Relaxed structures: Fm-3m Pt(111) on P42/mbc SeO2(100)

6 cells of Pt(111) on 1 of SeO2(100), with [1-21] along [001]; the film is strained by +5.0% and −1.2% in the plane and −2.3% along its normal. The learned potential PET-MAD placed the film on the substrate, for up to three pairs of terminations. DFT then relaxed up to 6 Å on each side of the interface, with the rest of the substrate held and the rest of the film rigid, and the same atoms of each slab alone.

The strained slab of Fm-3m Pt(111) alone (Pt36), relaxed in r2SCAN+rVV10:
36
Lattice="5.0592 0 0 0 8.2437 0 0 0 25.6" pbc="T T F"
Pt 2.384 0.45 7.316
Pt 4.913 1.824 7.316
Pt 2.384 3.198 7.316
Pt 4.913 4.572 7.316
Pt 2.384 5.946 7.316
Pt 4.913 7.32 7.316
Pt 3.981 0.448 9.545
Pt 1.452 1.822 9.545
Pt 3.981 3.196 9.545
Pt 1.452 4.57 9.545
Pt 3.981 5.944 9.545
Pt 1.452 7.318 9.545
Pt 0.539 0.447 11.72
Pt 3.068 1.821 11.72
Pt 0.539 3.195 11.72
Pt 3.068 4.569 11.72
Pt 0.539 5.943 11.72
Pt 3.068 7.317 11.72
Pt 2.175 0.447 13.897
Pt 4.705 1.821 13.897
Pt 2.175 3.195 13.897
Pt 4.705 4.569 13.897
Pt 2.175 5.943 13.897
Pt 4.705 7.317 13.897
Pt 3.834 0.448 16.088
Pt 1.305 1.822 16.088
Pt 3.834 3.196 16.088
Pt 1.305 4.57 16.088
Pt 3.834 5.944 16.088
Pt 1.305 7.318 16.088
Pt 0.436 0.451 18.321
Pt 2.965 1.824 18.321
Pt 0.436 3.198 18.321
Pt 2.965 4.572 18.321
Pt 0.436 5.946 18.321
Pt 2.965 7.32 18.321
